Relaxed structures from a DFT study of gaseous SiHBr; name: bromosilylene

They can include metastable forms and fragments. An ion may have rearranged or come apart. Learned potentials proposed many of the starting structures.

The neutral form of SiHBr (1 Br, 1 H and 1 Si atoms, singlet), relaxed in ωB97X-D3(BJ):
3
pbc="F F F"
Si -0.317 0.053 -0.808
H 0.853 -0.858 -0.477
Br -0.536 0.805 1.285

The cation of SiHBr (1 Br, 1 H and 1 Si atoms, charge +1, doublet), relaxed in ωB97X-D3(BJ):
3
pbc="F F F"
Si -0.251 0.019 -0.597
H 0.898 -0.94 -0.66
Br -0.647 0.921 1.257

The anion of SiHBr (1 Br, 1 H and 1 Si atoms, charge -1, doublet), relaxed in ωB97X-D3(BJ):
3
pbc="F F F"
Si -0.344 0.065 -0.868
H 0.842 -0.865 -0.559
Br -0.498 0.8 1.426
